Relaxed structures from a DFT study of S substituting for Al at the Σ5 (210)[001] symmetric tilt grain boundary in L12 Al3Sc

They can include metastable forms and reference structures, such as a clean host or a free molecule. Learned potentials proposed many of the starting structures, and made any amorphous part.

A periodic cell (Al125SSc42), relaxed in r2SCAN with the first 24 atoms held:
168
Lattice="12.2598 0 0 0 9.1379 0 0 0 26.415" pbc="T T T"
Al 2.043 1.541 0.216
Al 6.13 1.541 0.216
Al 10.217 1.541 0.216
Sc 0 8.482 0.871
Sc 4.087 8.482 0.871
Sc 8.173 8.482 0.871
Al 2.043 4.019 1.262
Al 6.13 4.019 1.262
Al 10.217 4.019 1.262
Al 0 2.273 1.929
Al 4.087 2.273 1.929
Al 8.173 2.273 1.929
Al 0 6.841 24.487
Al 4.087 6.841 24.487
Al 8.173 6.841 24.487
Al 2.043 8.588 25.153
Al 6.13 8.588 25.153
Al 10.217 8.588 25.153
Sc 0 3.913 25.544
Sc 4.087 3.913 25.544
Sc 8.173 3.913 25.544
Al 2.043 6.11 26.199
Al 6.13 6.11 26.199
Al 10.217 6.11 26.199
Al 2.045 6.934 2.256
Al 6.131 6.934 2.257
Al 10.218 6.933 2.257
Al 2.043 0.473 2.862
Al 6.132 0.472 2.864
Al 10.215 0.472 2.864
Sc -0.001 5.038 2.973
Sc 4.087 5.038 2.973
Sc 8.174 5.037 2.97
Al 0.001 7.81 3.831
Al 4.086 7.81 3.831
Al 8.173 7.806 3.835
Al 2.042 3.213 3.88
Al 6.13 3.214 3.885
Al 10.213 3.213 3.886
Sc 4.087 1.405 4.747
Sc 12.258 1.403 4.748
Sc 8.172 1.396 4.761
Al 2.042 5.95 4.817
Al 6.131 5.945 4.817
Al 10.214 5.945 4.817
Al -0.001 4.134 5.706
Al 4.085 4.134 5.706
Al 8.172 4.132 5.708
Al 2.042 8.717 5.664
Al 6.125 8.705 5.664
Al 10.22 8.706 5.665
Al 2.043 2.301 6.603
Al 6.128 2.305 6.61
Al 10.218 2.304 6.61
Sc 0.003 6.884 6.609
Sc 4.082 6.885 6.608
Sc 8.172 6.876 6.616
Al 0 0.485 7.517
Al 4.086 0.486 7.517
Al 8.173 0.48 7.522
Al 6.128 5.049 7.558
Al 10.217 5.049 7.56
Al 2.043 5.065 7.567
Sc 4.093 3.22 8.444
Sc 12.253 3.219 8.445
Al 2.043 7.829 8.424
Al 6.113 7.811 8.42
Al 10.232 7.811 8.42
Sc 8.173 3.214 8.46
Al 2.043 1.444 9.296
Al 6.124 1.396 9.33
Al 10.222 1.395 9.33
Al 4.089 5.957 9.376
Al 8.172 5.951 9.386
Al 12.256 5.956 9.378
Al 2.042 4.096 10.319
Sc 0.091 8.747 10.336
Sc 3.993 8.746 10.338
Sc 8.171 8.706 10.264
Al 6.131 4.137 10.352
Al 10.213 4.136 10.352
Al 2.042 6.684 10.946
Al 6.095 6.814 10.954
Al 10.247 6.814 10.956
Al 8.171 2.335 11.261
Al 4.144 2.399 11.254
Al 12.199 2.396 11.253
Al 6.111 0.61 11.952
Al 10.233 0.607 11.952
S 2.042 0.015 12.159
Sc 0.02 5.198 12.347
Sc 4.066 5.204 12.348
Sc 8.174 5.297 12.334
Al 2.041 2.938 12.909
Al 6.19 3.08 12.985
Al 10.149 3.076 12.985
Al 6.098 7.623 13.407
Al 10.248 7.622 13.41
Al 2.042 7.333 13.503
Sc 0.114 0.653 13.966
Sc 3.97 0.654 13.963
Sc 8.173 0.656 14.063
Al 2.044 4.955 14.512
Al 6.12 5.148 14.467
Al 10.228 5.146 14.468
Al 0.007 6.836 15.143
Al 4.077 6.836 15.143
Al 8.173 6.875 15.118
Al 2.045 2.231 15.417
Al 6.108 2.187 15.428
Al 10.239 2.189 15.428
Al 2.044 8.657 16.046
Al 6.108 8.669 16.042
Al 10.242 8.67 16.043
Sc 8.172 4.098 16.14
Sc 4.106 4.094 16.204
Sc 12.24 4.095 16.205
Al 0.011 1.319 17.003
Al 4.075 1.318 17.002
Al 8.172 1.333 17.01
Al 2.044 5.925 17.086
Al 6.138 5.926 17.09
Al 10.21 5.926 17.09
Sc 8.173 7.744 17.937
Al 2.043 3.195 18.015
Al 6.14 3.191 18.002
Al 10.206 3.192 18.003
Sc 0.001 7.736 17.952
Sc 4.085 7.737 17.951
Al 6.13 0.44 18.84
Al 10.217 0.441 18.841
Al 2.043 0.437 18.853
Al 4.088 5.014 18.916
Al 8.172 5.011 18.9
Al 12.257 5.015 18.916
Sc -0.001 2.272 19.797
Sc 4.086 2.27 19.797
Sc 8.173 2.269 19.799
Al 2.042 6.84 19.808
Al 6.133 6.844 19.805
Al 10.212 6.844 19.805
Al 0.001 8.672 20.703
Al 4.085 8.671 20.702
Al 8.173 8.671 20.698
Al 2.043 4.104 20.763
Al 6.132 4.104 20.757
Al 10.213 4.104 20.758
Al 2.043 1.348 21.597
Al 6.13 1.347 21.594
Al 10.216 1.348 21.595
Sc 4.09 5.947 21.667
Sc 8.172 5.946 21.666
Sc 12.256 5.947 21.668
Al 2.041 7.761 22.53
Al 6.13 7.761 22.53
Al 10.213 7.762 22.53
Al 0 3.216 22.581
Al 4.085 3.216 22.581
Al 8.173 3.216 22.581
Sc -0.001 0.449 23.434
Sc 4.087 0.449 23.433
Sc 8.173 0.45 23.433
Al 2.041 5.021 23.55
Al 6.128 5.022 23.552
Al 10.213 5.023 23.551
Al 2.044 2.347 24.157
Al 6.129 2.348 24.158
Al 10.216 2.349 24.158

A periodic cell (Al125SSc42), relaxed in r2SCAN with the first 24 atoms held:
168
Lattice="12.2598 0 0 0 9.1379 0 0 0 26.415" pbc="T T T"
Al 2.043 1.541 0.216
Al 6.13 1.541 0.216
Al 10.217 1.541 0.216
Sc 0 8.482 0.871
Sc 4.087 8.482 0.871
Sc 8.173 8.482 0.871
Al 2.043 4.019 1.262
Al 6.13 4.019 1.262
Al 10.217 4.019 1.262
Al 0 2.273 1.929
Al 4.087 2.273 1.929
Al 8.173 2.273 1.929
Al 0 6.841 24.487
Al 4.087 6.841 24.487
Al 8.173 6.841 24.487
Al 2.043 8.588 25.153
Al 6.13 8.588 25.153
Al 10.217 8.588 25.153
Sc 0 3.913 25.544
Sc 4.087 3.913 25.544
Sc 8.173 3.913 25.544
Al 2.043 6.11 26.199
Al 6.13 6.11 26.199
Al 10.217 6.11 26.199
Al 2.045 6.917 2.25
Al 6.133 6.917 2.255
Al 10.215 6.916 2.255
Al 2.043 0.457 2.853
Al 6.132 0.454 2.863
Al 10.213 0.454 2.862
Sc 4.088 5.02 2.968
Sc 8.173 5.017 2.982
Sc 12.258 5.02 2.968
Al 0 7.782 3.827
Al 4.086 7.782 3.828
Al 8.172 7.784 3.831
Al 2.041 3.181 3.873
Al 6.125 3.184 3.881
Al 10.216 3.184 3.882
Sc 4.084 1.366 4.743
Sc 12.258 1.365 4.743
Sc 8.171 1.37 4.763
Al 2.042 5.902 4.799
Al 6.128 5.909 4.814
Al 10.216 5.91 4.814
Al 0 4.084 5.691
Al 4.082 4.084 5.692
Al 8.17 4.094 5.71
Al 2.042 8.673 5.663
Al 6.125 8.667 5.66
Al 10.218 8.669 5.661
Al 2.041 2.247 6.596
Al 6.119 2.258 6.612
Al 10.223 2.257 6.612
Sc -0.001 6.831 6.587
Sc 4.083 6.83 6.587
Sc 8.172 6.836 6.6
Al 0.004 0.427 7.525
Al 4.08 0.426 7.525
Al 8.171 0.428 7.523
Al 2.042 4.979 7.512
Al 6.128 5.002 7.562
Al 10.215 5.002 7.562
Sc 0.008 3.156 8.45
Al 2.041 7.742 8.353
Al 6.117 7.762 8.406
Al 10.226 7.764 8.405
Sc 4.075 3.154 8.451
Sc 8.171 3.156 8.46
Al 6.107 1.336 9.341
Al 10.237 1.337 9.343
Al 4.108 5.863 9.3
Al 12.236 5.864 9.3
Al 2.042 1.327 9.354
Al 8.17 5.891 9.371
Al 2.04 4.058 10.292
Al 6.126 4.079 10.334
Al 10.215 4.079 10.335
Sc 0.11 8.562 10.339
Sc 3.971 8.561 10.337
Sc 8.171 8.663 10.269
Al 6.109 6.747 10.935
Al 10.229 6.747 10.934
Al 4.089 2.313 11.278
Al 8.171 2.302 11.284
Al 12.251 2.312 11.278
S 2.041 6.977 11.47
Al 6.097 0.593 11.938
Al 10.245 0.593 11.939
Al 2.04 0.742 12.041
Sc 0.081 5.294 12.228
Sc 4.002 5.291 12.227
Sc 8.172 5.219 12.322
Al 6.111 3.061 12.994
Al 10.226 3.061 12.994
Al 2.036 3.165 12.986
Al 6.098 7.646 13.392
Al 10.248 7.645 13.391
Al 2.042 7.809 13.607
Sc 8.171 0.703 14.072
Sc 12.243 0.749 14.12
Sc 4.101 0.752 14.117
Al 6.1 5.188 14.429
Al 10.246 5.188 14.428
Al 2.043 5.227 14.509
Al 0.003 6.936 15.141
Al 4.081 6.935 15.141
Al 8.171 6.914 15.101
Al 2.043 2.305 15.461
Al 6.143 2.269 15.467
Al 10.204 2.268 15.468
Al 6.136 8.732 16.068
Al 10.213 8.732 16.068
Al 2.043 8.784 16.141
Sc 4.09 4.167 16.182
Sc 8.173 4.171 16.158
Sc 12.255 4.168 16.182
Al 4.088 1.404 17.05
Al 8.172 1.394 17.038
Al 12.258 1.405 17.051
Al 2.044 5.99 17.114
Al 6.133 5.989 17.077
Al 10.216 5.988 17.076
Sc 8.173 7.794 17.942
Al 2.043 3.261 18.028
Al 6.135 3.264 18.018
Al 10.211 3.264 18.019
Sc 4.092 7.805 17.966
Sc 12.253 7.803 17.966
Al 2.043 0.502 18.873
Al 6.134 0.497 18.856
Al 10.212 0.497 18.857
Al 4.087 5.07 18.916
Al 8.172 5.067 18.906
Al 12.257 5.069 18.915
Sc 4.09 2.325 19.817
Sc 8.172 2.324 19.814
Sc 12.255 2.325 19.818
Al 2.042 6.891 19.818
Al 6.134 6.888 19.809
Al 10.211 6.887 19.809
Al 4.089 8.714 20.715
Al 8.173 8.712 20.709
Al 12.257 8.714 20.715
Al 2.042 4.15 20.767
Al 6.132 4.148 20.767
Al 10.214 4.149 20.767
Al 2.043 1.387 21.61
Al 6.132 1.383 21.605
Al 10.214 1.383 21.606
Sc 4.088 5.981 21.671
Sc 8.172 5.979 21.67
Sc 12.257 5.981 21.67
Al 2.041 7.79 22.535
Al 6.13 7.79 22.532
Al 10.213 7.79 22.533
Al -0.001 3.246 22.589
Al 4.086 3.246 22.59
Al 8.173 3.244 22.588
Sc -0.001 0.473 23.447
Sc 4.087 0.473 23.448
Sc 8.173 0.471 23.446
Al 2.04 5.044 23.555
Al 6.128 5.042 23.554
Al 10.213 5.042 23.553
Al 2.043 2.37 24.163
Al 6.131 2.368 24.162
Al 10.215 2.368 24.162

A periodic cell (Al125SSc42), relaxed in r2SCAN with the first 24 atoms held:
168
Lattice="12.2598 0 0 0 9.1379 0 0 0 26.415" pbc="T T T"
Al 2.043 1.541 0.216
Al 6.13 1.541 0.216
Al 10.217 1.541 0.216
Sc 0 8.482 0.871
Sc 4.087 8.482 0.871
Sc 8.173 8.482 0.871
Al 2.043 4.019 1.262
Al 6.13 4.019 1.262
Al 10.217 4.019 1.262
Al 0 2.273 1.929
Al 4.087 2.273 1.929
Al 8.173 2.273 1.929
Al 0 6.841 24.487
Al 4.087 6.841 24.487
Al 8.173 6.841 24.487
Al 2.043 8.588 25.153
Al 6.13 8.588 25.153
Al 10.217 8.588 25.153
Sc 0 3.913 25.544
Sc 4.087 3.913 25.544
Sc 8.173 3.913 25.544
Al 2.043 6.11 26.199
Al 6.13 6.11 26.199
Al 10.217 6.11 26.199
Al 2.044 6.942 2.252
Al 6.131 6.941 2.255
Al 10.217 6.942 2.255
Al 2.044 0.483 2.863
Al 6.131 0.481 2.863
Al 10.217 0.48 2.863
Sc -0.001 5.047 2.962
Sc 4.088 5.047 2.962
Sc 8.173 5.046 2.967
Al 0 7.821 3.829
Al 4.085 7.821 3.829
Al 8.173 7.819 3.829
Al 2.042 3.23 3.886
Al 6.128 3.225 3.883
Al 10.215 3.225 3.883
Sc 8.171 1.417 4.748
Sc 0.001 1.418 4.752
Sc 4.083 1.418 4.751
Al 2.043 5.962 4.804
Al 6.13 5.958 4.812
Al 10.215 5.959 4.812
Al 8.171 4.147 5.707
Al 4.091 4.151 5.697
Al 12.253 4.151 5.697
Al 2.042 8.729 5.656
Al 6.126 8.724 5.652
Al 10.218 8.725 5.652
Al 2.042 2.325 6.615
Al 6.129 2.325 6.608
Al 10.214 2.325 6.608
Sc 0.001 6.905 6.604
Sc 4.083 6.906 6.605
Sc 8.171 6.901 6.604
Al 0.005 0.513 7.521
Al 4.078 0.513 7.522
Al 8.172 0.506 7.498
Al 2.042 5.077 7.493
Al 6.131 5.072 7.555
Al 10.214 5.072 7.555
Al 6.119 7.846 8.393
Al 10.222 7.846 8.393
Al 2.041 7.869 8.408
Sc 4.096 3.242 8.453
Sc 8.172 3.227 8.468
Sc 12.247 3.242 8.45
Al 6.125 1.416 9.345
Al 10.217 1.415 9.345
Al 2.042 1.476 9.386
Al 4.084 5.988 9.379
Al 8.169 5.954 9.367
Al 12.258 5.988 9.378
Al 2.042 4.27 10.159
Sc 8.17 8.713 10.211
Sc 0.024 8.772 10.29
Sc 4.056 8.773 10.289
Al 6.127 4.162 10.354
Al 10.215 4.162 10.354
Al 6.135 6.846 10.938
Al 10.201 6.846 10.936
Al 2.039 6.896 10.93
Al 4.147 2.327 11.272
Al 8.169 2.32 11.29
Al 12.195 2.33 11.273
Al 6.156 0.546 11.962
Al 10.184 0.548 11.963
Al 2.04 0.765 12.178
Sc 8.171 5.268 12.337
Sc 12.21 5.364 12.35
S 2.031 3.684 12.409
Sc 4.129 5.355 12.351
Al 6.101 3.034 12.997
Al 10.23 3.035 12.996
Al 2.044 7.528 13.409
Al 6.17 7.558 13.431
Al 10.172 7.559 13.429
Sc 4.159 0.458 14.143
Sc 12.182 0.458 14.144
Sc 8.172 0.619 14.097
Al 2.041 4.934 14.458
Al 6.139 5.093 14.489
Al 10.205 5.093 14.489
Al 0.003 6.779 15.133
Al 4.079 6.778 15.134
Al 2.041 2.21 15.184
Al 8.17 6.815 15.162
Al 6.118 2.162 15.464
Al 10.227 2.164 15.463
Al 2.043 8.637 16.059
Al 6.141 8.622 16.086
Al 10.206 8.624 16.086
Sc 0 4.065 16.197
Sc 4.083 4.064 16.195
Sc 8.173 4.056 16.191
Al 0.045 1.312 17.008
Al 4.038 1.312 17.007
Al 8.173 1.304 17.044
Al 2.043 5.893 17.098
Al 6.134 5.896 17.101
Al 10.212 5.895 17.103
Sc 0.003 7.716 17.939
Sc 4.081 7.716 17.939
Al 2.042 3.142 17.979
Al 6.128 3.167 18.022
Al 10.217 3.167 18.023
Sc 8.173 7.716 17.968
Al 6.121 0.422 18.85
Al 2.042 0.412 18.861
Al 10.225 0.422 18.85
Al 0.003 4.993 18.922
Al 4.08 4.992 18.921
Al 8.172 4.991 18.916
Sc 0.004 2.253 19.804
Sc 4.081 2.253 19.804
Sc 8.172 2.256 19.816
Al 2.042 6.819 19.809
Al 6.124 6.824 19.813
Al 10.221 6.824 19.814
Al 0.002 8.652 20.703
Al 4.084 8.651 20.703
Al 8.173 8.656 20.707
Al 2.042 4.089 20.757
Al 6.125 4.089 20.769
Al 10.219 4.089 20.769
Al 2.043 1.339 21.599
Al 6.125 1.334 21.599
Al 10.219 1.335 21.599
Sc 0.001 5.932 21.676
Sc 4.084 5.931 21.675
Sc 8.172 5.932 21.668
Al 6.127 7.749 22.534
Al 10.216 7.749 22.535
Al 2.041 7.751 22.533
Al 0.001 3.207 22.585
Al 4.085 3.206 22.585
Al 8.172 3.207 22.587
Sc 0.001 0.444 23.433
Sc 4.085 0.442 23.433
Sc 8.173 0.442 23.434
Al 2.042 5.014 23.554
Al 6.127 5.014 23.555
Al 10.215 5.015 23.555
Al 2.042 2.342 24.16
Al 6.128 2.341 24.16
Al 10.217 2.342 24.159

A periodic cell (Al125SSc42), relaxed in r2SCAN with the first 24 atoms held:
168
Lattice="12.2598 0 0 0 9.1379 0 0 0 26.415" pbc="T T T"
Al 2.043 1.541 0.216
Al 6.13 1.541 0.216
Al 10.217 1.541 0.216
Sc 0 8.482 0.871
Sc 4.087 8.482 0.871
Sc 8.173 8.482 0.871
Al 2.043 4.019 1.262
Al 6.13 4.019 1.262
Al 10.217 4.019 1.262
Al 0 2.273 1.929
Al 4.087 2.273 1.929
Al 8.173 2.273 1.929
Al 0 6.841 24.487
Al 4.087 6.841 24.487
Al 8.173 6.841 24.487
Al 2.043 8.588 25.153
Al 6.13 8.588 25.153
Al 10.217 8.588 25.153
Sc 0 3.913 25.544
Sc 4.087 3.913 25.544
Sc 8.173 3.913 25.544
Al 2.043 6.11 26.199
Al 6.13 6.11 26.199
Al 10.217 6.11 26.199
Al 2.044 6.915 2.253
Al 6.132 6.916 2.254
Al 10.216 6.915 2.255
Al 2.043 0.448 2.845
Al 6.138 0.454 2.852
Al 10.209 0.454 2.853
Sc 4.09 5.02 2.976
Sc 8.173 5.018 2.978
Sc 12.256 5.02 2.977
Al 2.041 3.19 3.849
Al 0 7.783 3.816
Al 4.086 7.783 3.815
Al 8.172 7.785 3.824
Al 6.133 3.199 3.884
Al 10.209 3.199 3.884
Sc 4.092 1.378 4.718
Sc 8.171 1.387 4.742
Sc 12.251 1.377 4.719
Al 2.042 5.908 4.808
Al 6.135 5.913 4.815
Al 10.208 5.914 4.815
Al 2.042 8.665 5.607
Al 6.146 8.67 5.62
Al 10.197 8.671 5.622
Al 4.09 4.092 5.722
Al 8.17 4.11 5.719
Al 12.251 4.093 5.721
Al 2.042 2.243 6.486
Al 6.123 2.301 6.608
Al 10.22 2.3 6.608
Sc 4.089 6.837 6.592
Sc 8.171 6.849 6.613
Sc 12.253 6.838 6.593
Al 4.138 0.414 7.366
Al 12.206 0.414 7.367
Al 8.173 0.47 7.496
Al 2.042 4.984 7.564
Al 6.11 5.008 7.586
Al 10.232 5.009 7.588
Al 2.041 7.688 8.311
Al 6.117 7.788 8.396
Al 10.224 7.788 8.396
Sc 0.097 3.109 8.519
Sc 3.986 3.107 8.52
Sc 8.172 3.199 8.478
S 2.044 1.189 8.828
Al 6.116 1.409 9.327
Al 10.229 1.409 9.328
Al 0.002 5.94 9.395
Al 4.079 5.941 9.393
Al 8.17 5.941 9.401
Sc 0.098 8.833 10.139
Sc 3.984 8.834 10.139
Sc 8.169 8.721 10.224
Al 2.04 4.207 10.428
Al 6.106 4.155 10.363
Al 10.233 4.155 10.362
Al 2.041 6.895 10.961
Al 6.093 6.86 10.954
Al 10.244 6.86 10.954
Al 8.17 2.331 11.299
Al 4.087 2.379 11.367
Al 12.253 2.377 11.365
Al 6.101 0.578 11.938
Al 10.241 0.577 11.938
Al 2.04 0.638 11.981
Sc 8.173 5.279 12.349
Sc 0 5.335 12.394
Sc 4.084 5.331 12.394
Al 6.128 3.067 13.005
Al 10.209 3.064 13.005
Al 2.037 3.104 13.057
Al 6.137 7.636 13.445
Al 10.208 7.635 13.446
Al 2.042 7.662 13.461
Sc 4.087 0.692 14.109
Sc 8.172 0.702 14.073
Sc 12.255 0.692 14.107
Al 2.043 5.196 14.518
Al 6.136 5.158 14.493
Al 10.21 5.155 14.494
Al 4.091 6.909 15.161
Al 8.172 6.899 15.151
Al 12.254 6.908 15.161
Al 2.043 2.241 15.503
Al 6.132 2.251 15.477
Al 10.214 2.252 15.477
Al 2.044 8.708 16.103
Al 6.136 8.714 16.086
Al 10.213 8.714 16.087
Sc 0.002 4.146 16.197
Sc 4.084 4.146 16.197
Sc 8.172 4.147 16.211
Al 8.174 1.374 17.049
Al 4.089 1.376 17.06
Al 12.255 1.376 17.06
Al 2.044 5.971 17.122
Al 6.131 5.968 17.11
Al 10.217 5.968 17.111
Al 2.043 3.235 18.04
Al 6.128 3.238 18.037
Al 10.217 3.238 18.037
Sc 4.089 7.781 17.975
Sc 8.173 7.78 17.97
Sc 12.255 7.781 17.975
Al 2.042 0.479 18.874
Al 6.131 0.478 18.872
Al 10.214 0.478 18.872
Al 0.001 5.049 18.93
Al 4.083 5.049 18.93
Al 8.172 5.051 18.93
Sc 4.087 2.305 19.83
Sc 8.173 2.305 19.823
Sc 12.258 2.304 19.829
Al 2.042 6.874 19.829
Al 6.13 6.874 19.826
Al 10.215 6.874 19.825
Al -0.001 8.699 20.724
Al 4.086 8.699 20.723
Al 8.173 8.699 20.721
Al 2.042 4.132 20.781
Al 6.13 4.133 20.779
Al 10.216 4.132 20.779
Al 2.043 1.372 21.615
Al 6.13 1.372 21.615
Al 10.215 1.371 21.614
Sc 0 5.968 21.679
Sc 4.085 5.968 21.68
Sc 8.172 5.968 21.679
Al 2.041 7.781 22.541
Al 6.128 7.781 22.539
Al 10.215 7.781 22.54
Al 4.087 3.236 22.596
Al 8.172 3.235 22.594
Al 12.258 3.236 22.596
Sc -0.001 0.467 23.453
Sc 4.087 0.467 23.452
Sc 8.173 0.466 23.451
Al 2.041 5.036 23.562
Al 6.128 5.036 23.559
Al 10.214 5.036 23.558
Al 2.043 2.363 24.166
Al 6.13 2.363 24.166
Al 10.215 2.364 24.166

A periodic cell (Al125SSc42), relaxed in r2SCAN with the first 24 atoms held:
168
Lattice="12.2598 0 0 0 9.1379 0 0 0 26.415" pbc="T T T"
Al 2.043 1.541 0.216
Al 6.13 1.541 0.216
Al 10.217 1.541 0.216
Sc 0 8.482 0.871
Sc 4.087 8.482 0.871
Sc 8.173 8.482 0.871
Al 2.043 4.019 1.262
Al 6.13 4.019 1.262
Al 10.217 4.019 1.262
Al 0 2.273 1.929
Al 4.087 2.273 1.929
Al 8.173 2.273 1.929
Al 0 6.841 24.487
Al 4.087 6.841 24.487
Al 8.173 6.841 24.487
Al 2.043 8.588 25.153
Al 6.13 8.588 25.153
Al 10.217 8.588 25.153
Sc 0 3.913 25.544
Sc 4.087 3.913 25.544
Sc 8.173 3.913 25.544
Al 2.043 6.11 26.199
Al 6.13 6.11 26.199
Al 10.217 6.11 26.199
Al 2.045 6.941 2.248
Al 6.134 6.936 2.254
Al 10.217 6.937 2.254
Al 2.045 0.482 2.864
Al 6.132 0.478 2.863
Al 10.217 0.478 2.864
Sc 4.09 5.04 2.96
Sc 8.174 5.039 2.972
Sc 12.257 5.04 2.96
Al 0.001 7.816 3.824
Al 4.086 7.816 3.824
Al 8.174 7.814 3.827
Al 2.042 3.227 3.89
Al 6.129 3.219 3.889
Al 10.215 3.219 3.888
Sc 8.173 1.41 4.749
Sc 0.002 1.416 4.752
Sc 4.083 1.416 4.752
Al 6.132 5.946 4.81
Al 10.214 5.946 4.81
Al 2.044 5.96 4.782
Al 6.13 8.72 5.648
Al 10.216 8.72 5.648
Al 4.095 4.136 5.708
Al 8.172 4.135 5.713
Al 12.25 4.136 5.708
Al 2.043 8.726 5.655
Al 2.043 2.329 6.63
Al 6.12 2.325 6.619
Al 10.226 2.326 6.619
Sc 4.09 6.889 6.59
Sc 8.172 6.891 6.595
Sc 12.256 6.889 6.59
Al 2.045 5.107 7.436
Al 4.094 0.502 7.505
Al 8.173 0.501 7.503
Al 12.253 0.502 7.505
Al 6.125 5.042 7.559
Al 10.221 5.043 7.56
Al 2.043 7.838 8.363
Al 6.14 7.825 8.389
Al 10.206 7.824 8.39
Sc 8.174 3.215 8.479
Sc 0.07 3.253 8.528
Sc 4.018 3.253 8.528
Al 2.044 1.324 9.312
Al 6.121 1.413 9.334
Al 10.227 1.412 9.335
Al 4.12 6.024 9.327
Al 12.222 6.023 9.328
Al 8.173 5.943 9.373
S 2.048 4.603 10.107
Sc 4.102 8.701 10.23
Sc 8.171 8.716 10.23
Sc 12.245 8.701 10.231
Al 6.103 4.135 10.359
Al 10.241 4.136 10.358
Al 2.042 6.896 10.908
Al 6.138 6.81 10.952
Al 10.203 6.81 10.951
Al 4.109 2.277 11.347
Al 8.172 2.317 11.286
Al 12.236 2.276 11.345
Al 2.043 0.547 11.948
Al 6.135 0.569 11.961
Al 10.209 0.568 11.961
Sc 0.011 5.237 12.329
Sc 4.076 5.237 12.329
Sc 8.174 5.246 12.332
Al 2.041 2.984 13.016
Al 6.162 3.027 13.016
Al 10.179 3.027 13.014
Al 2.045 7.549 13.426
Al 6.121 7.585 13.425
Al 10.227 7.584 13.425
Sc 0.013 0.595 14.106
Sc 4.072 0.598 14.105
Sc 8.173 0.624 14.101
Al 2.043 5.085 14.468
Al 6.122 5.117 14.476
Al 10.226 5.115 14.476
Al 0.008 6.827 15.134
Al 4.078 6.828 15.134
Al 8.172 6.846 15.134
Al 2.043 2.18 15.475
Al 6.125 2.178 15.468
Al 10.223 2.179 15.467
Al 2.045 8.646 16.076
Al 6.132 8.647 16.074
Al 10.218 8.647 16.074
Sc 4.088 4.08 16.192
Sc 8.174 4.083 16.169
Sc 12.258 4.081 16.193
Al 0.002 1.316 17.045
Al 4.085 1.316 17.045
Al 8.174 1.319 17.041
Al 2.044 5.904 17.096
Al 6.133 5.91 17.092
Al 10.216 5.91 17.093
Al 2.043 3.187 18.026
Al 6.132 3.186 18.021
Al 10.214 3.187 18.021
Sc 0.001 7.723 17.952
Sc 4.086 7.724 17.953
Sc 8.173 7.727 17.955
Al 2.043 0.426 18.86
Al 6.13 0.429 18.857
Al 10.217 0.43 18.857
Al -0.001 5.002 18.921
Al 4.086 5.001 18.92
Al 8.173 5.002 18.913
Sc 0 2.264 19.815
Sc 4.086 2.263 19.814
Sc 8.173 2.264 19.814
Al 2.043 6.831 19.814
Al 6.13 6.833 19.814
Al 10.216 6.833 19.813
Al 0.001 8.661 20.708
Al 4.086 8.661 20.708
Al 8.174 8.662 20.708
Al 2.043 4.099 20.771
Al 6.13 4.098 20.769
Al 10.216 4.099 20.768
Al 2.043 1.342 21.605
Al 6.129 1.341 21.603
Al 10.216 1.342 21.603
Sc 4.087 5.939 21.672
Sc 8.172 5.939 21.672
Sc 12.258 5.939 21.673
Al 2.041 7.755 22.534
Al 6.128 7.755 22.534
Al 10.214 7.756 22.534
Al -0.001 3.212 22.589
Al 4.086 3.212 22.588
Al 8.173 3.213 22.588
Sc 0 0.446 23.436
Sc 4.087 0.447 23.437
Sc 8.173 0.448 23.435
Al 2.041 5.019 23.556
Al 6.127 5.019 23.556
Al 10.213 5.019 23.555
Al 2.042 2.346 24.162
Al 6.13 2.345 24.162
Al 10.216 2.345 24.162
